Relaxed structures from a DFT study of an O vacancy near the interface of amorphous HfO2 on amorphous InGa3Zn2O8

They can include metastable forms and reference structures, such as a clean host or a free molecule. Learned potentials proposed many of the starting structures, and made any amorphous part.

A reaction's end (Ga30H2Hf40In10O159Zn20, charge +2), relaxed in r2SCAN under constraints:
261
Lattice="11 0 0 0 11 0 0 0 25.96" pbc="T T T"
O 6.257 8.43 0.033
Ga 0.884 4.858 0.165
O 0.659 1.33 0.391
Ga 1.83 9.389 0.553
O 4.299 0.008 0.678
O 4.544 5.752 0.746
O 0.447 8.172 0.89
O 3.451 8.46 0.91
Zn 4.821 1.895 1.006
O 10.296 5.869 0.964
In 9.797 2.4 1.079
O 7.771 9.954 1.314
O 1.85 5.557 1.648
Zn 7.332 0.828 1.682
O 7.218 5.828 1.703
Zn 7.101 7.988 1.762
In 9.86 9.793 1.808
Zn 5.722 4.566 2.023
O 1.143 10.39 1.983
Ga 1.473 1.289 2.112
O 6.335 2.636 2.118
Ga 4.528 9.768 2.071
O 3.225 2.035 2.238
O 0.687 3.073 2.338
Ga 0.555 6.821 2.27
In 3.508 6.775 2.434
O 9.008 7.776 2.387
O 9.409 0.854 2.503
Ga 8.922 5.706 2.506
Zn 2.616 3.884 2.618
O 9.117 3.766 2.7
O 5.271 8.068 2.852
O 5.826 0.049 2.967
O 1.769 7.875 3.173
O 4.254 4.868 3.345
O 3.428 10.126 3.522
Zn 7.622 2.833 3.588
O 10.655 5.869 3.59
Zn 4.099 0.957 3.74
Ga 10.909 4.052 3.702
Ga 1.592 9.671 3.779
O 1.217 0.837 4.05
O 10.423 9.592 3.988
O 8.246 6.027 4.321
Ga 6.814 10.618 4.431
In 9.133 7.928 4.528
In 10.14 0.693 4.553
O 1.946 4.165 4.603
Ga 5.507 7.843 4.683
O 7.143 8.852 4.733
O 8.062 0.949 4.931
O 3.459 6.848 4.855
O 10.465 2.912 5.093
O 6.712 3.494 5.107
Ga 3.565 5.028 5.13
O 3.795 1.831 5.377
In 1.814 2.247 5.501
Ga 7.266 5.148 5.535
O 5.862 6.326 5.629
O 1.742 9.353 5.688
O 5.913 0.18 5.953
Ga 2.744 7.916 6.126
Zn 5.153 2.884 6.153
O 4.598 8.573 6.346
O 9.79 7.878 6.495
O 10.706 0.268 6.583
Zn 0.06 9.334 6.696
Ga 7.499 1.103 6.757
O 4.08 4.443 6.828
H 2.828 10.596 6.78
Ga 10.372 3.411 6.877
Ga 4.98 10.166 7.083
H 3.154 0.086 7.295
O 1.03 2.735 7.345
O 7.864 5.21 7.31
O 10.447 5.146 7.404
Zn 5.75 7.03 7.376
O 6.32 2.274 7.578
O 9.053 2.292 7.568
Ga 9.103 6.625 7.657
O 2.045 7.316 7.707
O 8.255 10.725 7.819
Ga 9.903 0.54 8.227
O 7.41 7.643 8.224
Zn 0.907 5.822 8.334
In 7.676 3.565 8.692
O 0.244 9.742 8.719
O 5.764 10.429 8.65
Ga 4.217 4.535 8.777
O 4.598 6.508 8.823
Ga 7.415 9.394 8.894
Zn 1.782 2.463 9.002
O 3.757 2.742 9.124
Zn 5.462 1.491 9.196
O 10.186 6.921 9.305
O 3.597 9.093 9.326
Ga 2.96 7.254 9.39
Ga 1.93 9.801 9.542
O 5.988 4.519 9.634
O 2.35 5.42 9.641
O 1.986 0.553 9.965
O 9.871 0.987 10.042
O 7.162 1.986 10.084
Ga 10.513 8.67 10.084
In 6.304 6.557 10.219
O 8.809 9.385 10.21
O 8.819 4.132 10.457
O 1.51 8.113 10.513
O 6.349 8.763 10.479
Ga 9.513 5.83 10.729
Ga 4.824 9.84 10.667
O 4.844 0.654 10.82
O 1.168 2.965 10.753
Ga 8.266 0.858 11.031
Zn 0.459 0.571 11.149
In 3.301 1.919 11.236
O 8.115 6.853 11.191
Ga 1.823 4.671 11.446
Zn 7.132 3.397 11.538
O 10.975 5.236 11.638
O 3.549 3.957 11.665
O 4.988 6.644 11.819
Ga 7.83 8.787 11.754
O 0.034 9.587 11.822
In 10.184 3.121 12.043
O 7.579 10.65 12.244
O 4.317 9.266 12.32
O 8.294 2.061 12.498
Ga 4.688 5.033 12.538
Ga 1.118 8.05 12.505
O 10.909 1.286 12.834
O 2.062 6.341 12.781
O 2.729 0.878 12.925
O 6.224 4.142 12.966
Zn 5.567 8.014 13.168
O 1.275 3.711 13.284
O 10.514 7.363 13.291
O 7.476 8.17 13.418
Zn 10.349 10.405 13.471
Zn 3.423 10.187 13.663
O 9.679 4.2 13.798
Hf 0.225 5.516 13.852
Hf 7.364 0.807 14.107
Hf 1.518 1.922 14.118
O 2.025 8.614 14.084
O 4.274 5.249 14.372
Zn 8.841 7.359 14.539
O 5.679 2.038 14.709
Hf 3.134 6.929 14.72
O 8.897 10.676 14.726
Hf 5.743 4.034 15.046
O 4.857 7.967 14.961
O 0.535 10.854 15.035
O 8.417 2.142 15.337
O 1.629 5.655 15.35
O 6.078 10.616 15.251
O 2.969 2.416 15.494
O 3.27 10.563 15.539
O 7.343 5.07 15.576
O 10.056 5.954 15.582
O 0.308 2.271 15.721
Hf 9.142 4.069 15.825
Hf 9.909 0.866 16.096
Hf 4.57 0.983 16.122
O 7.923 7.856 16.178
Hf 1.511 9.483 16.18
Hf 6.15 8.868 16.417
O 2.649 7.676 16.602
O 10.96 8.109 16.69
O 5.395 3.977 17.018
O 10.949 4.152 17.075
Hf 0.68 6.223 17.083
Hf 1.802 3.012 17.15
O 5.454 7.208 17.535
O 10.16 10.395 17.475
O 5.941 1.233 17.594
O 8.433 4.297 17.722
Hf 9.122 8.511 17.74
Hf 6.851 5.664 17.789
O 3.485 1.898 17.887
O 9.5 1.853 17.869
O 4.933 9.741 17.901
O 7.494 9.739 17.856
O 2.143 10.094 17.909
O 2.183 4.843 18.008
Hf 3.668 8.106 18.428
O 1.027 1.786 18.539
O 8.232 6.873 18.695
Hf 5.276 2.869 18.785
Hf 10.044 3.669 18.913
O 10.749 5.787 18.914
O 1.646 7.531 18.986
Hf 10.078 0.436 19.234
Hf 6.41 10.964 19.195
Hf 2.681 0.514 19.317
O 6.073 4.802 19.404
O 10.134 8.462 19.537
O 3.834 6.486 19.67
O 6.917 2.121 19.785
Hf 1.783 5.638 19.921
O 4.635 0.95 19.981
O 3.263 9.445 20.089
O 8.364 10.819 20.097
O 0.773 10.816 20.189
O 0.734 3.909 20.319
O 8.862 4.551 20.29
O 9.861 2.095 20.448
O 4.196 3.46 20.425
Hf 9.466 6.527 20.452
Hf 0.965 8.793 20.51
O 6.14 9.758 20.899
O 2.377 1.615 21.126
Hf 4.753 5.346 21.158
Hf 7.611 3.266 21.28
O 0.411 6.807 21.277
O 8.055 7.703 21.324
Hf 0.568 2.287 21.513
O 2.669 5.602 21.743
Hf 8.09 9.651 21.787
Hf 4.382 9.063 21.854
O 10.265 9.467 21.926
Hf 4.228 2.023 21.983
O 6.648 4.921 21.973
O 5.293 7.194 22.018
O 2.293 8.454 22.141
O 6.241 2.156 22.517
O 9.142 5.749 22.523
O 4.264 10.98 22.525
O 8.727 2.797 22.918
O 4.256 3.981 22.895
Hf 7.234 6.698 22.948
O 0.518 3.468 23.123
Hf 1.649 6.78 23.065
O 0.441 0.939 23.228
O 7.136 8.747 23.461
O 8.664 10.771 23.475
Hf 10.661 10.161 23.72
Hf 9.702 4.346 23.826
O 3.199 1.733 24.018
O 0.371 8.227 23.987
O 4.269 8.937 24.015
Hf 7.13 2.224 24.405
O 3.102 6.353 24.42
O 0.314 5.801 24.511
O 5.797 5.974 24.467
Hf 3.96 10.88 24.556
O 6.111 0.335 24.729
Hf 1.303 2.165 24.657
Hf 4.154 4.479 24.77
O 8.43 6.751 24.777
O 8.052 3.986 25.006
O 1.958 10.338 24.967
Hf 7.513 9.933 25.121
Hf 4.633 7.465 25.334
O 5.451 3.024 25.426
Hf 10.203 7.373 25.381
O 10.689 3.502 25.526
O 2.349 3.817 25.493
O 9.615 9.443 25.478
Zn 7.234 5.525 25.784
O 8.259 1.346 25.905

A reaction's end (Ga30H2Hf40In10O159Zn20, charge +2), relaxed in r2SCAN:
261
Lattice="11 0 0 0 11 0 0 0 25.96" pbc="T T T"
O 6.226 8.449 0.05
Ga 0.87 4.861 0.156
O 0.606 1.322 0.383
Ga 1.803 9.388 0.557
O 4.291 0.018 0.683
O 4.527 5.757 0.732
Zn 4.806 1.913 0.916
O 0.423 8.172 0.89
O 3.435 8.468 0.895
O 10.276 5.873 0.963
In 9.747 2.4 1.052
O 7.764 9.946 1.318
O 1.836 5.55 1.639
Zn 7.307 0.808 1.712
O 7.194 5.835 1.698
Zn 7.074 7.992 1.78
In 9.838 9.798 1.819
Zn 5.698 4.578 2.027
O 1.106 10.394 1.988
Ga 1.417 1.298 2.102
O 6.25 2.626 2.133
Ga 4.516 9.739 2.055
O 3.171 2.083 2.161
O 0.644 3.071 2.34
Ga 0.539 6.808 2.269
In 3.498 6.778 2.416
O 8.991 7.777 2.397
O 9.357 0.891 2.527
Ga 8.899 5.743 2.504
Zn 2.57 3.914 2.647
O 9.054 3.773 2.685
O 5.243 8.071 2.873
O 5.822 0.034 2.97
O 1.766 7.874 3.137
O 4.247 4.905 3.344
Zn 4.11 1.014 3.492
O 3.409 10.175 3.49
Zn 7.571 2.814 3.572
O 10.659 5.832 3.584
Ga 10.777 4.009 3.664
Ga 1.589 9.662 3.776
O 1.198 0.845 4.048
O 10.365 9.618 3.977
O 8.251 6.059 4.319
In 9.086 7.975 4.549
Ga 6.697 10.588 4.505
In 10.078 0.692 4.58
O 2.061 4.072 4.642
Ga 5.431 7.839 4.734
O 7.085 8.833 4.755
O 3.458 6.893 4.871
O 7.975 0.905 4.981
O 10.458 2.91 5.105
O 6.701 3.558 5.065
Ga 3.583 5.075 5.145
O 3.917 1.81 5.305
In 1.784 2.189 5.514
Ga 7.287 5.193 5.546
O 1.677 9.296 5.635
H 4.354 1.035 5.736
O 5.842 6.314 5.67
O 5.761 0.113 6.027
Zn 5.234 3.075 6.207
Ga 2.764 7.97 6.174
O 4.6 8.577 6.43
O 9.771 7.909 6.504
O 10.728 0.299 6.579
Zn 0.067 9.355 6.713
Ga 7.367 0.972 6.794
Ga 10.403 3.438 6.895
O 4.047 4.449 6.855
O 1.075 2.749 7.345
O 7.924 5.183 7.298
Ga 4.662 10.226 7.301
O 10.505 5.181 7.376
Zn 5.731 7.116 7.398
H 3.307 10.994 7.391
O 6.322 2.27 7.571
O 9.105 2.325 7.606
Ga 9.129 6.627 7.661
O 2.078 7.349 7.754
O 8.289 10.704 7.801
Ga 9.891 0.605 8.208
O 7.429 7.609 8.249
Zn 0.94 5.853 8.347
In 7.709 3.55 8.692
O 0.291 9.737 8.712
O 5.838 10.418 8.681
Ga 4.22 4.54 8.835
O 4.62 6.491 8.852
Ga 7.426 9.377 8.891
Zn 1.817 2.407 9.003
O 3.784 2.738 9.137
Zn 5.471 1.474 9.215
O 10.217 6.919 9.308
Ga 2.994 7.252 9.439
O 3.656 9.077 9.372
Ga 1.986 9.809 9.495
O 6.022 4.5 9.648
O 2.377 5.415 9.656
O 2.008 0.543 9.994
O 9.886 0.974 10.044
O 7.186 1.97 10.069
Ga 10.548 8.68 10.075
In 6.34 6.543 10.225
O 8.833 9.371 10.2
O 8.846 4.126 10.46
O 1.541 8.123 10.527
O 6.382 8.729 10.508
O 1.183 2.956 10.745
Ga 9.543 5.825 10.729
Ga 4.89 9.845 10.69
O 4.875 0.661 10.859
Ga 8.28 0.844 11.029
Zn 0.467 0.535 11.152
O 8.148 6.835 11.21
In 3.314 1.906 11.255
Ga 1.839 4.65 11.446
Zn 7.137 3.39 11.525
O 0.001 5.229 11.64
O 3.571 3.949 11.66
O 5.007 6.635 11.821
Ga 7.869 8.768 11.755
O 0.036 9.579 11.831
In 10.195 3.109 12.028
O 7.605 10.635 12.245
O 4.365 9.271 12.34
O 8.296 2.054 12.493
Ga 4.702 5.027 12.54
Ga 1.136 8.048 12.502
O 10.916 1.278 12.831
O 2.084 6.337 12.79
O 2.741 0.87 12.945
O 6.237 4.132 12.966
Zn 5.598 8.002 13.171
O 1.297 3.703 13.28
O 10.537 7.356 13.294
O 7.505 8.164 13.425
Zn 10.345 10.396 13.472
Zn 3.445 10.178 13.667
O 9.7 4.186 13.795
Hf 0.242 5.508 13.846
Hf 7.368 0.801 14.1
Hf 1.517 1.914 14.116
O 2.04 8.612 14.085
O 4.283 5.238 14.374
Zn 8.854 7.346 14.544
O 5.681 2.03 14.704
Hf 3.144 6.92 14.717
O 8.897 10.673 14.732
Hf 5.755 4.026 15.04
O 4.868 7.954 14.962
O 0.532 10.847 15.038
O 8.417 2.14 15.333
O 6.08 10.612 15.252
O 1.638 5.648 15.353
O 2.969 2.41 15.495
O 3.276 10.555 15.544
O 7.35 5.068 15.572
O 10.062 5.952 15.576
O 0.31 2.265 15.724
Hf 9.147 4.066 15.816
Hf 9.907 0.863 16.097
Hf 4.569 0.983 16.116
O 7.921 7.849 16.182
Hf 1.518 9.478 16.171
Hf 6.151 8.864 16.415
O 2.651 7.671 16.601
O 10.959 8.111 16.688
O 5.403 3.975 17.015
Hf 1.801 3.013 17.146
O 10.949 4.152 17.071
Hf 0.679 6.223 17.077
O 5.453 7.203 17.538
O 10.146 10.396 17.48
O 5.934 1.229 17.593
O 8.436 4.298 17.717
Hf 9.12 8.511 17.736
Hf 6.851 5.66 17.784
O 3.481 1.898 17.886
O 9.496 1.853 17.869
O 4.932 9.735 17.908
O 7.49 9.736 17.858
O 2.134 10.098 17.905
O 2.18 4.842 18.011
Hf 3.668 8.102 18.423
O 1.023 1.794 18.543
O 8.229 6.872 18.696
Hf 5.27 2.869 18.779
Hf 10.042 3.67 18.907
O 10.746 5.789 18.91
O 1.643 7.532 18.985
Hf 10.062 0.436 19.236
Hf 6.398 10.959 19.19
Hf 2.669 0.517 19.311
O 6.074 4.798 19.404
O 10.128 8.464 19.537
O 3.83 6.485 19.667
O 6.908 2.12 19.78
Hf 1.776 5.639 19.917
O 4.624 0.95 19.982
O 3.251 9.444 20.086
O 8.35 10.82 20.1
O 0.761 10.819 20.187
O 0.724 3.914 20.325
O 8.858 4.554 20.285
O 9.849 2.098 20.448
O 4.186 3.462 20.417
Hf 9.457 6.532 20.445
Hf 0.96 8.796 20.501
O 6.126 9.761 20.904
O 2.365 1.616 21.125
Hf 4.745 5.347 21.152
Hf 7.601 3.273 21.266
O 0.401 6.814 21.274
O 8.046 7.711 21.324
Hf 0.557 2.29 21.51
O 2.659 5.611 21.741
Hf 4.367 9.065 21.847
Hf 8.073 9.658 21.792
O 10.241 9.478 21.929
Hf 4.216 2.023 21.972
O 6.638 4.923 21.973
O 5.284 7.197 22.015
O 2.278 8.462 22.14
O 6.229 2.156 22.504
O 9.132 5.752 22.517
O 4.242 10.981 22.523
O 8.71 2.805 22.913
O 4.239 3.98 22.883
Hf 7.226 6.701 22.941
O 0.5 3.467 23.126
Hf 1.632 6.789 23.058
O 0.427 0.94 23.226
O 7.133 8.745 23.474
O 8.639 10.792 23.48
Hf 10.639 10.166 23.72
Hf 9.687 4.353 23.825
O 3.183 1.733 24.026
O 0.354 8.235 23.985
O 4.254 8.937 24.007
Hf 7.124 2.216 24.382
O 3.087 6.356 24.413
O 0.3 5.806 24.508
O 5.787 5.978 24.461
Hf 3.94 10.877 24.551
O 6.085 0.341 24.721
Hf 1.284 2.164 24.655
Hf 4.131 4.488 24.753
O 8.419 6.729 24.774
O 8.051 3.966 25.021
O 1.941 10.344 24.977
Hf 7.494 9.943 25.129
Hf 4.624 7.465 25.321
O 5.45 3.043 25.393
Hf 10.184 7.378 25.377
O 10.675 3.506 25.527
O 2.331 3.818 25.479
O 9.592 9.443 25.472
Zn 7.217 5.509 25.78
O 8.215 1.329 25.917

A reaction's end (Ga30H2Hf40In10O159Zn20, charge +2), relaxed in r2SCAN:
261
Lattice="11 0 0 0 11 0 0 0 25.96" pbc="T T T"
O 6.254 8.421 0.043
Ga 0.879 4.864 0.162
O 0.644 1.341 0.37
Ga 1.828 9.373 0.515
O 4.286 0.006 0.679
O 4.536 5.763 0.767
O 0.473 8.143 0.865
O 3.445 8.46 0.931
Zn 4.811 1.899 0.988
O 10.282 5.862 0.967
In 9.786 2.412 1.082
O 7.742 9.972 1.315
Zn 7.307 0.843 1.679
O 1.843 5.556 1.657
O 7.209 5.835 1.706
Zn 7.098 7.995 1.773
In 9.835 9.813 1.783
O 1.108 10.4 1.918
Zn 5.71 4.571 2.042
Ga 1.458 1.299 2.087
O 6.319 2.632 2.127
Ga 4.508 9.769 2.08
O 3.207 2.041 2.206
O 0.667 3.066 2.336
Ga 0.54 6.814 2.259
O 9.027 7.798 2.36
O 9.412 0.849 2.507
Ga 8.911 5.688 2.504
In 3.5 6.78 2.477
Zn 2.611 3.885 2.601
O 9.108 3.76 2.711
O 5.254 8.083 2.894
O 5.797 0.044 2.977
O 1.738 7.877 3.184
O 4.232 4.873 3.359
O 3.372 10.14 3.511
Zn 7.615 2.833 3.606
O 10.637 5.872 3.592
Zn 4.095 0.971 3.704
Ga 10.929 4.054 3.721
Ga 1.535 9.678 3.668
O 1.214 0.813 4.043
O 10.479 9.59 3.987
O 8.213 6.053 4.301
Ga 6.803 10.645 4.442
In 9.181 7.91 4.496
In 10.132 0.703 4.559
O 1.908 4.139 4.585
Ga 5.598 7.916 4.713
O 7.224 8.886 4.682
O 8.059 0.975 4.935
O 3.343 6.8 4.902
O 10.469 2.907 5.104
O 6.669 3.543 5.075
Ga 3.527 4.998 5.14
O 3.8 1.875 5.314
In 1.815 2.232 5.506
Ga 7.239 5.181 5.535
O 5.85 6.378 5.652
O 1.754 9.335 5.714
O 5.925 0.137 5.98
Zn 5.165 2.87 6.147
H 2.17 10.147 6.053
Ga 2.866 7.874 6.241
O 4.636 8.624 6.337
O 9.811 7.84 6.472
O 10.754 0.252 6.584
Ga 7.457 1.034 6.771
O 4.069 4.416 6.825
Zn 10.943 9.326 6.79
Ga 10.399 3.431 6.888
Ga 4.731 10.349 7.128
O 7.902 5.188 7.286
H 3.28 10.912 7.281
O 1.045 2.718 7.352
O 10.49 5.164 7.409
Zn 5.741 7.146 7.39
O 6.339 2.272 7.569
O 9.093 2.3 7.58
Ga 9.11 6.61 7.663
O 2.053 7.387 7.784
O 8.313 10.713 7.801
Ga 9.917 0.603 8.225
O 7.439 7.636 8.226
Zn 0.908 5.866 8.393
O 5.793 10.408 8.62
In 7.697 3.554 8.682
O 0.277 9.739 8.736
Ga 4.258 4.524 8.761
O 4.604 6.492 8.808
Ga 7.404 9.407 8.872
Zn 1.826 2.432 8.999
O 3.789 2.744 9.137
Zn 5.487 1.45 9.188
O 10.198 6.93 9.308
O 3.631 9.046 9.428
Ga 2.99 7.236 9.48
Ga 1.972 9.791 9.543
O 6.018 4.516 9.629
O 2.352 5.429 9.675
O 2.013 0.539 9.988
O 9.893 0.991 10.052
O 7.187 1.972 10.069
Ga 10.523 8.687 10.107
In 6.321 6.555 10.21
O 8.813 9.392 10.2
O 8.834 4.13 10.451
O 1.498 8.114 10.549
O 6.368 8.748 10.485
O 1.181 2.952 10.745
Ga 9.526 5.829 10.732
Ga 4.866 9.842 10.691
O 4.881 0.656 10.839
Ga 8.281 0.846 11.031
Zn 0.482 0.572 11.161
In 3.329 1.91 11.245
O 8.128 6.846 11.193
Zn 7.129 3.389 11.522
Ga 1.829 4.646 11.453
O 10.986 5.231 11.641
O 3.558 3.946 11.68
Ga 7.845 8.78 11.749
O 4.976 6.648 11.796
O 0.024 9.599 11.842
In 10.182 3.119 12.036
O 7.598 10.643 12.251
O 4.368 9.287 12.355
O 8.29 2.06 12.495
Ga 4.694 5.039 12.532
Ga 1.118 8.056 12.518
O 10.908 1.292 12.84
O 2.07 6.346 12.802
O 2.734 0.877 12.934
O 6.235 4.153 12.955
Zn 5.584 8.002 13.173
O 1.284 3.711 13.282
O 10.519 7.359 13.295
O 7.49 8.16 13.415
Zn 10.337 10.414 13.477
Zn 3.439 10.191 13.676
O 9.688 4.197 13.799
Hf 0.235 5.514 13.853
Hf 7.364 0.808 14.105
Hf 1.518 1.922 14.117
O 2.031 8.622 14.094
O 4.286 5.254 14.369
Zn 8.842 7.351 14.543
O 5.68 2.042 14.7
Hf 3.136 6.927 14.723
O 8.893 10.678 14.739
Hf 5.755 4.038 15.036
O 4.862 7.963 14.966
O 0.533 10.859 15.041
O 8.415 2.146 15.336
O 6.076 10.621 15.255
O 1.635 5.649 15.358
O 2.967 2.42 15.496
O 7.351 5.076 15.572
O 10.062 5.956 15.584
O 3.272 10.569 15.551
O 0.305 2.278 15.722
Hf 9.148 4.07 15.823
Hf 9.908 0.871 16.1
Hf 4.571 0.995 16.119
O 7.919 7.855 16.182
Hf 1.512 9.486 16.18
Hf 6.148 8.871 16.419
O 2.647 7.677 16.606
O 10.958 8.114 16.691
O 5.402 3.978 17.01
O 10.949 4.156 17.08
Hf 0.68 6.228 17.084
Hf 1.801 3.018 17.15
O 5.452 7.211 17.54
O 10.157 10.4 17.48
O 5.939 1.237 17.595
O 8.433 4.302 17.721
Hf 9.121 8.515 17.739
Hf 6.852 5.67 17.785
O 3.485 1.905 17.888
O 9.497 1.856 17.872
O 4.935 9.742 17.913
O 7.494 9.744 17.857
O 2.143 10.091 17.914
O 2.182 4.847 18.014
Hf 3.666 8.111 18.43
O 1.027 1.789 18.54
O 8.23 6.878 18.698
Hf 5.276 2.876 18.781
Hf 10.039 3.674 18.913
O 10.746 5.793 18.916
O 1.643 7.536 18.991
Hf 10.07 0.438 19.237
Hf 6.403 10.964 19.194
Hf 2.678 0.518 19.315
O 6.069 4.809 19.4
O 10.13 8.469 19.54
O 3.83 6.491 19.673
O 6.912 2.127 19.786
Hf 1.778 5.643 19.922
O 4.632 0.953 19.983
O 3.258 9.447 20.096
O 8.356 10.823 20.102
O 0.769 10.823 20.19
O 0.73 3.914 20.319
O 8.858 4.557 20.292
O 9.854 2.1 20.448
O 4.195 3.464 20.424
Hf 9.461 6.533 20.452
Hf 0.962 8.799 20.511
O 6.134 9.759 20.902
O 2.375 1.618 21.126
Hf 4.749 5.349 21.154
Hf 7.608 3.27 21.279
O 0.406 6.814 21.28
O 8.051 7.709 21.33
Hf 0.565 2.29 21.507
O 2.663 5.608 21.746
Hf 8.082 9.656 21.79
Hf 4.377 9.064 21.858
O 10.257 9.481 21.927
Hf 4.225 2.025 21.979
O 6.642 4.925 21.974
O 5.288 7.196 22.02
O 2.288 8.46 22.148
O 6.237 2.159 22.518
O 9.134 5.755 22.525
O 4.263 10.982 22.527
O 8.72 2.799 22.92
O 4.248 3.982 22.894
Hf 7.225 6.701 22.948
O 0.51 3.476 23.117
Hf 1.642 6.786 23.066
O 0.434 0.946 23.222
O 7.124 8.751 23.463
O 8.655 10.773 23.486
Hf 10.655 10.169 23.721
Hf 9.694 4.351 23.825
O 3.193 1.737 24.019
O 0.35 8.231 23.982
O 4.266 8.938 24.027
Hf 7.128 2.23 24.404
O 3.092 6.358 24.428
O 0.306 5.806 24.512
O 5.783 5.975 24.473
Hf 1.295 2.18 24.645
Hf 3.955 10.884 24.554
O 6.105 0.341 24.735
Hf 4.149 4.484 24.765
O 8.416 6.754 24.779
O 1.95 10.334 24.943
O 8.042 3.994 25.003
Hf 7.498 9.933 25.122
O 5.446 3.03 25.424
Hf 10.191 7.374 25.381
Hf 4.623 7.463 25.351
O 10.68 3.512 25.524
O 2.343 3.824 25.493
O 9.608 9.449 25.492
Zn 7.221 5.529 25.787
O 8.253 1.36 25.913
